Crystal record: SrZrTeO6 (P312)

This crystal was derived from SrPtTeO6 (P312; itself a constructed crystal) by replacing Pt by Zr.

We optimised the atoms and lattice with plane-wave r2SCAN in VASP, keeping the symmetry. For comparison we relaxed it with the hybrid HSE06 (VASP) and PBEsol (VASP).

Computing times, on virtual CPUs of a shared Intel Xeon server
Method | k-points | One run
r2SCAN (VASP) | 6×6×5 | 2.1 min on 1 CPU
PBEsol (VASP) | 6×6×5 | 78 s on 1 CPU
mBJ (VASP) | 6×6×5 | 4.1 min on 1 CPU
r2SCAN0 (VASP) | 3×3×3 | 4.4 min on 16 CPUs
HSE06 (VASP) | 3×3×3 | 2.7 min on 16 CPUs
One run is the wall time to compute the 9-atom cell from scratch, at fixed geometry with those k-points, plus any analysis of its bands, orbitals and charges, which differs between methods. Semilocal runs correct the energies, forces and stresses of r2SCAN0 (VASP) and HSE06 (VASP) for a coarse k-mesh, and a single run's time leaves them out.

Spin-orbit coupling is left out of the properties listed below, though the crystal holds Te. The HSE06 k-mesh is coarse, which can put its gap about 0.05 eV off.

data_SrZrTeO6
_symmetry_space_group_name_H-M 'P312'
_symmetry_Int_Tables_number 149
_cell_length_a 5.415
_cell_length_b 5.415
_cell_length_c 5.273
_cell_angle_alpha 90
_cell_angle_beta 90
_cell_angle_gamma 120
loop_
_atom_site_label
_atom_site_fract_x
_atom_site_fract_y
_atom_site_fract_z
O1 0.6353 0.0242 0.294
Sr1 0 0 0
Te1 0.6667 0.3333 0.5
Zr1 0.3333 0.6667 0.5

Property | r2SCAN | HSE06 | PBEsol
Band gap (eV) | 3.41 | 4.64 | 2.69
Formation energy (eV/atom) | −2.596 | −2.458 | −2.436
Volume per atom (Å³) | 14.88 | 14.87 | 14.81
Bulk modulus (GPa) | 96 | n/a | 92
Harmonic-mean electron mass (m_e) | 0.580 | 0.562 | n/a
Harmonic-mean hole mass (m_e) | 5.28 | 5.23 | n/a

In r2SCAN the gap is indirect; the valence edge is mainly O p; the conduction edge is mainly Zr d, O p and Te s. mBJ in the program VASP disagrees on the harmonic-mean electron mass, giving 0.932 m_e. r2SCAN0 typically makes a semiconductor's gap 0.7 eV too wide. The hybrid r2SCAN0 in the program VASP disagrees on the band gap, giving 5.88 eV.

At 0 K, PBEsol finds no imaginary vibration at the zone centre.